Relaxed structures: amorphous Ge24Sb19Se43Te14

A learned potential made each cell by melting and quenching, and DFT then relaxed it at 0 K.

A cell of the glass, with its volume free (Ge23Sb18Se42Te14), relaxed in r2SCAN+rVV10:
97
Lattice="14.3198 0 0 0 14.3198 0 0 0 14.3198" pbc="T T T"
Te 13.53 2.398 0.126
Se 4.283 7.718 0.281
Te 9.702 7.288 0.723
Sb 11.887 11.713 0.693
Se 10.092 3.188 0.871
Te 3.28 0.728 1.263
Te 10.437 14.035 1.256
Se 14.246 12.794 1.395
Se 12.872 6.16 1.647
Se 6.83 5.01 1.826
Sb 1.051 8.272 1.766
Te 7.143 10.587 1.825
Ge 14.187 4.203 1.851
Ge 9.186 5.087 1.988
Se 2.203 4.645 2.096
Sb 13.378 0.445 2.932
Te 6.697 0.737 2.853
Te 13.078 9.404 2.989
Se 2.757 9.861 3.065
Sb 5.024 12.718 3.18
Sb 8.816 13.19 3.561
Sb 1.845 1.139 3.661
Sb 0.712 11.321 3.915
Se 13.74 3.541 4.115
Se 10.05 4.543 4.139
Se 4.305 6.413 4.123
Ge 1.559 4.779 4.397
Se 0.495 6.907 4.635
Se 7.716 7.614 4.736
Se 4.483 2.521 4.91
Se 2.907 13.355 4.853
Se 9.819 0.619 5.249
Se 10.651 11.193 5.16
Ge 6.294 5.615 5.355
Se 13.526 13.654 5.356
Ge 9.572 6.403 5.523
Te 6.422 12.026 5.606
Sb 4.248 8.477 5.723
Sb 6.898 2.271 5.989
Ge 2.8 3.608 6.176
Se 11.398 7.792 6.153
Ge 11.313 13.303 6.209
Ge 1.707 7.955 6.408
Te 0.337 10.143 6.779
Te 0.894 2.136 7.196
Ge 9.169 11.399 7.154
Ge 6.195 14.212 7.151
Sb 13.266 4.206 7.581
Se 9.156 5.377 7.638
Ge 2.217 12.046 7.64
Te 5.337 6.757 7.834
Ge 3.288 5.139 8.018
Se 4.223 10.653 8.009
Se 11.496 2.259 8.099
Se 4.021 0.306 8.182
Se 1.285 6.445 8.272
Se 6.595 3.296 8.415
Te 7.987 9.164 8.366
Sb 10.381 7.498 8.531
Se 11.115 10.855 8.819
Ge 11.218 13.398 8.845
Se 7.678 13.709 9.016
Se 13.727 13.085 9.199
Ge 4.813 2.172 9.459
Se 3.174 3.836 10.019
Ge 2.769 10.914 10.009
Se 13.196 4.685 10.177
Ge 11.385 3.126 10.333
Sb 14.115 1.058 10.445
Te 13.522 8.923 10.507
Sb 9.103 10.706 10.629
Se 3.096 8.613 10.71
Ge 6.298 13.641 10.987
Se 9.495 4.349 11.128
Ge 4.68 11.756 11.382
Ge 14.084 11.694 11.459
Se 5.389 1.44 11.635
Se 11.751 1.194 11.666
Se 9.706 8.473 11.828
Se 6.381 10.014 12.009
Ge 1.201 8.279 12.112
Se 1.267 14.118 12.198
Se 6.901 6.296 12.257
Se 11.838 12.216 12.375
Sb 3.988 6.197 12.523
Se 1.207 6.066 12.88
Sb 12.036 8.924 12.943
Sb 8.699 2.721 13.044
Te 8.039 13.475 12.974
Sb 1.86 1.992 13.521
Sb 11.819 6.058 13.579
Se 4.474 3.911 13.749
Se 4.201 12.237 13.677
Ge 6.766 4.494 13.813
Se 0.87 9.871 13.861
Ge 6.493 11.609 13.913
Ge 6.607 8.173 14.05

A cell of the glass, with its volume free (Ge25Sb20Se44Te14), relaxed in r2SCAN+rVV10:
103
Lattice="14.634 0 0 0 14.634 0 0 0 14.634" pbc="T T T"
Se 14.602 10.732 0.031
Se 5.629 8.022 0.496
Se 4.791 2.382 0.576
Te 8.038 0.375 0.689
Se 10.214 3.955 1.167
Se 12.763 7.439 1.193
Te 1.119 2.865 1.543
Ge 14.409 9.045 1.691
Se 8.062 10.529 1.841
Se 11.205 12.152 1.785
Sb 13.857 12.383 1.927
Ge 4.623 13.233 1.935
Se 1.928 8.079 1.988
Se 9.034 6.88 2.19
Ge 7.215 8.373 2.174
Se 12.55 1.021 2.417
Ge 9.155 2.146 2.391
Ge 3.558 3.062 2.482
Se 4.133 10.854 2.507
Sb 1.295 5.836 3.121
Sb 7.166 13.712 3.062
Se 7.136 3.369 3.199
Se 3.862 5.334 3.15
Se 13.807 10.353 3.594
Sb 10.464 0.011 3.715
Se 12.545 4.778 3.968
Sb 9.378 10.802 4.052
Ge 6.378 1.342 4.196
Sb 10.3 8.022 4.179
Se 3.971 1.555 4.307
Ge 12.794 2.421 4.29
Se 6.16 8.126 4.354
Ge 3.362 11.195 4.678
Te 1.807 13.279 4.729
Se 0.444 1.927 4.914
Ge 8.179 6.905 5.491
Ge 7.071 10.162 5.464
Se 2.571 9.156 5.627
Te 12.001 12.684 5.626
Se 10.964 1.842 5.658
Ge 8.028 4.035 6.077
Te 1.091 6.241 6.069
Se 5.309 11.777 6.051
Ge 13.291 5.297 6.196
Ge 13.984 8.576 6.352
Te 5.408 5.006 6.456
Te 7.286 1.238 6.661
Ge 0.104 12.562 6.695
Se 12.09 7.033 7.199
Ge 0.299 2.158 7.26
Sb 4.405 2.332 7.416
Te 7.645 8.624 7.608
Se 8.553 12.103 7.554
Sb 10.444 13.933 7.57
Se 13.004 3.477 7.716
Ge 10.04 10.032 7.671
Sb 3.979 9.612 7.866
Ge 1.605 11.002 8.195
Se 3.423 14.188 8.159
Se 14.467 14.632 8.274
Se 2.019 3.281 8.372
Se 8.821 4.594 8.573
Se 14.515 9.317 8.637
Sb 6.354 5.272 9.132
Te 3.288 7.13 9.38
Sb 5.629 13.868 9.557
Se 11.557 12.596 9.686
Se 5.315 2.963 9.872
Ge 1.831 0.011 10.019
Ge 0.494 6.398 10.031
Sb 8.44 2.144 10.198
Sb 9.478 11.014 10.234
Se 5.355 11.326 10.18
Se 11.137 1.744 10.408
Se 1.312 12.071 10.489
Se 12.387 4.969 10.618
Sb 14.202 3.043 10.979
Sb 11.57 8.145 11.111
Ge 10.749 14.239 11.365
Se 6.786 8.663 11.479
Ge 3.386 11.39 11.546
Ge 4.599 7.818 11.588
Se 4.648 0.34 11.745
Se 1.376 4.752 11.74
Te 8.216 14.095 11.71
Sb 8.004 6.201 11.911
Te 14.314 8.111 12.082
Se 11.122 10.362 12.243
Se 8.125 3.341 12.484
Se 4.504 5.671 12.692
Se 3.114 9.335 12.72
Ge 11.908 4.975 12.963
Ge 3.984 13.128 13.112
Se 10.344 6.917 13.16
Se 11.83 13.725 13.393
Te 13.677 2.187 13.573
Sb 10.667 2.666 13.602
Sb 2.513 2.054 13.868
Sb 14.21 6.009 14.067
Te 1.883 13.963 14.349
Sb 6.487 5.71 14.374
Te 5.891 12.122 14.438
Ge 9.807 12.729 14.401

A cell of the glass, with its volume free (Ge23Sb18Se42Te14), relaxed in r2SCAN+rVV10:
97
Lattice="14.5101 0 0 0 14.5101 0 0 0 14.5101" pbc="T T T"
Se 7.371 8.022 0.119
Ge 4.846 3.572 0.342
Se 4.881 10.72 0.659
Ge 14.199 2.794 0.784
Se 1.181 12.186 0.815
Sb 10.586 7.352 0.928
Sb 4.064 7.141 1.035
Se 12.755 0.177 1.08
Te 13.397 7.184 1.213
Ge 2.625 10.354 1.236
Se 9.391 12.161 1.547
Se 6.612 4.64 1.555
Se 7.148 0.809 1.907
Se 3.652 2.291 1.884
Ge 1.733 3.865 2.035
Ge 9.341 3.513 2.816
Sb 6.147 11.631 2.75
Ge 9.042 14.148 2.779
Se 2.651 5.983 2.914
Ge 11.373 0.391 3.006
Se 12.571 11.077 2.955
Ge 0.391 11.601 2.984
Ge 13.175 4.022 3.31
Te 9.694 6.183 3.371
Se 1.949 9.876 3.506
Te 4.117 13.293 3.747
Se 0.732 2.803 4.018
Sb 6.128 0.994 4.336
Se 11.386 2.409 4.278
Ge 12.483 13.073 4.309
Sb 12.544 7.939 4.543
Se 0.332 13.407 4.512
Te 5.774 9.538 4.624
Sb 6.177 5.295 4.796
Se 7.967 3.329 4.942
Te 8.174 13.738 5.184
Se 4.159 3.762 5.593
Sb 1.622 5.203 5.73
Te 10.087 8.934 5.722
Te 13.019 5.453 5.847
Sb 4.097 11.348 6.021
Se 13.918 9.369 6.329
Se 11.505 12.753 6.456
Se 2.763 0.799 6.611
Se 2.553 7.495 6.593
Sb 9.807 5.902 6.898
Ge 11.872 10.415 6.894
Te 6.991 6.541 7.128
Ge 8.016 11.387 7.543
Se 5.805 12.572 7.479
Ge 4.153 2.398 7.647
Ge 0.66 0.293 7.86
Se 9.88 3.285 7.916
Se 13.923 2.508 7.985
Ge 1.055 4.181 8.173
Se 0.73 11.764 8.304
Te 6.386 1.398 8.42
Se 3.707 9.756 8.699
Sb 3.824 7.117 8.814
Ge 7.548 3.787 8.918
Se 7.59 9.465 9.178
Ge 13.034 12.667 9.231
Se 8.896 13.064 9.215
Se 11.634 10.484 9.266
Se 3.088 3.675 9.375
Se 10.141 6.704 9.361
Ge 12.834 8.125 9.487
Se 14.476 5.539 9.836
Se 1.726 0.428 10.149
Ge 5.541 10.106 10.125
Sb 10.868 4.201 10.185
Se 0.672 9.177 10.45
Sb 1.742 12.355 10.576
Te 11.623 0.985 10.948
Sb 1.832 6.916 11.031
Se 5.478 12.25 11.12
Ge 7.846 12.518 11.236
Se 8.606 3.309 11.307
Sb 14.296 2.247 11.439
Sb 6.403 4.76 11.95
Se 5.338 8.512 11.873
Te 13.71 12.29 11.936
Sb 7.973 8.504 12.019
Te 11.908 8.127 12.106
Se 7.793 14.475 12.551
Ge 14.177 9.667 12.719
Se 8.672 10.886 12.786
Se 5.666 2.474 12.948
Ge 13.945 6.558 13.165
Te 12.849 4.059 13.303
Sb 10.109 0.748 13.375
Te 1.19 1.295 13.628
Se 3.663 5.313 13.714
Se 9.925 5.203 14.058
Ge 7.616 5.719 14.191
Se 2.126 8.488 14.367
Sb 11.283 12.795 14.367

A cell of the glass, with its volume free (Ge25Sb20Se44Te14), relaxed in r2SCAN+rVV10:
103
Lattice="14.6453 0 0 0 14.6453 0 0 0 14.6453" pbc="T T T"
Te 6.539 11.696 0.301
Te 14.636 1.306 0.505
Se 8.9 3.234 0.549
Ge 4.314 5.769 0.737
Te 12.393 12.272 0.727
Se 12.176 8.8 0.784
Sb 11.261 4.327 0.893
Se 6.781 7.555 0.914
Sb 3.328 9.829 0.908
Ge 9.787 7.677 1.026
Se 2.336 4.045 1.142
Sb 11.963 0.471 1.21
Ge 0.199 11.859 1.842
Se 4.229 0.582 1.992
Sb 14.299 7.851 2.08
Ge 6.502 1.721 2.168
Sb 6.665 9.753 2.348
Te 3.069 7.5 2.499
Te 9.3 13.787 2.56
Se 10.421 5.915 2.742
Ge 3.369 2.612 2.82
Se 9.318 9.739 2.834
Se 3.431 11.596 2.803
Se 5.393 3.971 3.12
Sb 1.081 14.112 3.151
Se 10.799 2.607 3.542
Te 14.1 4.299 3.54
Sb 11.469 12.173 3.48
Te 14.206 10.153 3.748
Se 13.174 14.267 3.981
Ge 12.842 6.671 4.21
Se 6.607 12.353 4.338
Se 7.088 1.244 4.723
Se 2.092 2.089 4.699
Ge 9.651 0.737 4.772
Se 6.78 7.616 4.786
Ge 8.643 9.061 5.093
Sb 2.717 10.478 5.191
Ge 6.521 3.541 5.31
Sb 12.64 2.651 5.39
Sb 1.647 4.906 5.422
Se 0.464 7.36 5.547
Ge 1.847 13.049 5.629
Sb 8.382 5.699 5.776
Ge 7.952 11.218 5.963
Ge 4.881 11.861 5.966
Se 11.386 4.677 6.386
Te 10.447 8.008 6.461
Se 3.93 14.02 6.465
Te 10.003 12.606 6.691
Se 4.765 3.224 6.909
Se 3.881 6.958 6.906
Se 0.675 3.88 7.625
Te 13.336 10.038 7.644
Te 0.166 13.641 7.648
Se 6.314 10.962 7.683
Se 8.728 1.9 7.816
Ge 0.05 7.768 7.858
Ge 5.179 5.279 8.012
Se 7.495 5.813 8.216
Sb 7.977 14.096 8.273
Te 2.659 10.593 8.431
Sb 11.408 4.544 8.963
Sb 2.495 7.859 9.024
Sb 14.071 5.542 9.238
Ge 10.923 9.966 9.164
Se 12.228 2.094 9.368
Sb 1.592 0.73 9.493
Ge 0.247 11.365 9.478
Ge 9.956 1.599 9.832
Se 11.37 7.639 10.024
Sb 3.962 13.659 10.022
Se 5.73 0.991 10.105
Se 4.303 4.681 10.148
Se 5.437 8.426 10.151
Se 9.641 13.954 10.296
Se 7.12 11.587 11.165
Se 14.602 14.471 11.276
Se 8.888 3.056 11.391
Te 0.613 8.906 11.413
Se 11.923 11.021 11.39
Ge 5.062 6.485 11.472
Ge 12.686 8.809 11.594
Ge 1.211 6.12 11.85
Se 1.774 3.138 12.018
Sb 5.354 10.026 12.296
Se 7.171 6.049 12.41
Ge 5.619 0.949 12.504
Sb 14.061 2.135 12.49
Te 3.688 13.892 12.867
Se 9.328 9.179 13.008
Sb 8.792 11.736 13.142
Se 11.202 0.524 13.226
Se 3.426 6.969 13.198
Ge 7.158 8.271 13.308
Ge 9.215 1.768 13.36
Se 5.206 3.042 13.489
Se 10.596 5.925 13.485
Ge 12.524 7.333 13.543
Se 7.529 0.101 13.682
Se 14.333 5.83 13.862
Ge 2.907 2.117 14.048
Se 1.037 10.677 14.601

A cell of the glass, with its volume free (Ge23Sb18Se42Te14), relaxed in r2SCAN+rVV10:
97
Lattice="14.308 0 0 0 14.308 0 0 0 14.308" pbc="T T T"
Sb 2.798 2.938 0.003
Te 14.14 4.734 0.195
Ge 6.929 7.526 0.608
Se 5.081 8.997 0.637
Se 12.501 1.798 1.423
Se 1.226 11.053 1.521
Se 12.254 8.904 1.596
Te 6.526 5.136 1.65
Te 6.937 12.537 1.802
Se 8.666 8.309 2.038
Sb 14.062 13.134 1.972
Se 1.922 0.247 2.529
Sb 2.324 6.222 2.539
Se 3.256 3.646 2.675
Te 10.764 4.8 2.806
Ge 0.092 9.27 2.892
Ge 4.513 12.228 2.934
Ge 12.727 6.726 3.004
Ge 8.58 6.129 3.083
Ge 11.043 1.164 3.244
Se 10.651 13.126 3.303
Te 8.616 2.028 3.512
Sb 0.857 2.951 3.573
Ge 8.324 13.695 3.633
Se 4.093 7.206 4.086
Ge 7.551 10.27 4.436
Se 13.411 11.012 4.408
Se 4.902 14.302 4.455
Ge 2.532 0.073 4.845
Te 0.697 5.543 4.868
Sb 11.001 9.916 4.858
Se 5.004 10.596 4.907
Se 12.508 1.819 5.002
Se 11.981 7.578 5.264
Ge 8.294 6.294 5.548
Se 1.823 2.094 5.835
Ge 3.39 5.599 5.881
Se 6.247 5.071 5.987
Te 8.037 12.691 6.038
Se 8.094 8.592 6.246
Sb 2.157 10.145 6.156
Ge 5.292 12.644 6.405
Se 1.788 12.846 6.435
Sb 10.519 4.829 6.459
Sb 11.411 0.402 6.925
Ge 12.98 11.88 7.14
Se 10.907 10.579 7.335
Se 2.534 7.317 7.525
Se 0.029 9.836 7.731
Te 9.51 2.426 7.764
Te 4.96 1.853 7.974
Sb 6.742 4.003 8.335
Te 13.343 4.684 8.323
Se 9.755 6.365 8.414
Se 3.616 10.548 8.354
Se 13.326 0.948 8.587
Sb 2.942 3.766 8.582
Sb 4.757 8.012 8.676
Sb 12.089 7.054 9.302
Ge 13.285 12.965 9.499
Se 4.791 5.243 9.715
Se 6.733 11.159 9.671
Ge 1.509 10.116 9.804
Se 9.841 13.34 9.879
Se 9.722 9.212 10.197
Se 1.31 12.665 10.267
Sb 5.138 13.111 10.497
Ge 8.875 11.378 10.729
Te 1.941 2.378 10.917
Se 1.024 6.311 10.947
Sb 13.955 4.094 11.131
Se 6.984 0.311 11.307
Ge 9.743 3.904 11.293
Te 3.873 8.234 11.351
Ge 11.748 13.584 11.38
Ge 5.294 2.086 11.643
Se 11.78 1.725 11.725
Se 11.271 6.18 11.669
Se 7.079 3.873 11.983
Te 12.927 10.342 12.173
Sb 5.786 9.915 12.548
Se 7.699 7.247 12.674
Sb 10.015 8.463 12.68
Sb 1.174 11.511 12.823
Se 4.467 12.155 12.901
Se 8.848 11.279 13.136
Ge 1.587 6.157 13.27
Se 3.777 5.224 13.555
Te 0.229 14.059 13.624
Ge 13.291 7.981 13.748
Se 10.01 4.083 13.834
Sb 11.116 12.52 13.763
Ge 10.887 1.886 13.93
Se 5.019 1.592 14.133
Se 9.279 0.25 14.208
Se 1.448 8.349 14.17
Ge 7.547 2.968 14.25

A cell of the glass, with its volume free (Ge25Sb20Se44Te14), relaxed in r2SCAN+rVV10:
103
Lattice="14.6841 0 0 0 14.6841 0 0 0 14.6841" pbc="T T T"
Ge 12.305 4.158 0.259
Se 9.64 12.539 0.34
Ge 4.383 13.827 0.272
Sb 7.101 1.782 0.405
Te 0.175 13.335 0.523
Sb 0.511 9.226 0.939
Se 2.842 0.762 1.006
Ge 13.381 11.217 1.145
Se 10.596 5.498 1.169
Se 2.951 6.593 1.22
Se 9.474 8.779 1.183
Se 3.734 11.754 1.253
Se 6.461 14.136 1.346
Ge 4.023 4.195 1.356
Sb 11.453 0.748 1.471
Se 5.682 9.057 1.542
Se 13.147 2.694 1.922
Sb 7.402 7.152 1.977
Sb 8.414 10.985 2.06
Te 9.098 1.734 2.577
Se 1.959 3.338 2.592
Sb 0.931 5.682 2.624
Ge 2 13.649 2.62
Se 12.705 8.265 2.849
Ge 12.178 5.746 3.131
Se 1.743 9.554 3.215
Ge 3.688 7.852 3.359
Ge 12.479 11.889 3.352
Te 5.674 4.673 3.569
Ge 12.487 14.337 3.75
Se 0.097 0.507 3.963
Ge 10.352 8.638 4.018
Se 10.224 11.307 4.019
Se 7.623 8.54 4.427
Se 10.089 5.752 4.531
Se 5.681 11.672 4.581
Se 2.153 6.372 4.966
Sb 10.58 2.654 5.231
Sb 3.509 4.117 5.233
Sb 14.069 8.725 5.269
Se 13.604 11.348 5.345
Te 3.662 0.592 5.755
Se 1.953 11.944 5.799
Te 13.767 5.383 6.036
Ge 4.164 12.735 6.016
Ge 6.399 9.815 6.066
Te 11.318 14.615 6.06
Sb 1.027 14.329 6.319
Se 11.636 8.788 6.523
Se 8.447 3.35 6.692
Se 7.579 14.481 6.658
Te 4.112 8.576 6.8
Sb 11.168 6.25 6.909
Sb 12.9 2.708 7.031
Te 8.739 10.984 7.372
Se 4.601 4.499 7.639
Te 0.854 9.008 8.031
Ge 5.303 6.692 8.113
Te 7.95 6.999 8.085
Ge 8.139 1.524 8.191
Ge 7.045 12.809 8.239
Se 4.757 12.259 8.296
Sb 0.699 5.975 8.597
Se 13.214 12.013 8.893
Sb 10.942 3.602 9.034
Te 0.528 3.002 9.239
Ge 8.087 9.277 9.301
Se 10.137 1.108 9.433
Se 6.161 1.441 9.506
Se 12.981 6.51 9.525
Ge 13.361 9.372 9.589
Sb 10.556 12.152 9.644
Se 5.065 6.937 10.488
Te 10.393 9.505 10.574
Sb 3.692 9.906 10.749
Sb 2.915 2.715 10.799
Se 8.162 4.203 10.845
Te 7.527 12.838 10.78
Ge 6.412 10.403 10.866
Ge 12.378 4.596 11.133
Se 1.238 13.584 11.123
Ge 14.01 12.201 11.159
Se 1.258 6.503 11.363
Ge 6.93 2.318 11.588
Se 14.444 10.028 11.943
Sb 3.584 5.269 11.958
Se 10.893 6.283 12.1
Ge 14.667 4.644 12.244
Ge 2.789 12.074 12.19
Te 12.057 13.307 12.529
Se 4.58 13.608 12.611
Se 8.369 0.966 12.952
Se 5.097 2.675 12.99
Se 1.508 2.965 13.017
Se 7.378 9.881 12.975
Se 11.425 2.843 13.146
Se 3.531 8.819 13.129
Sb 9.288 4.543 13.173
Ge 5.755 8.445 13.902
Sb 11.408 10.95 13.954
Se 6.549 6.239 14.083
Se 14.057 5.664 14.372
Ge 1.896 11.324 14.435
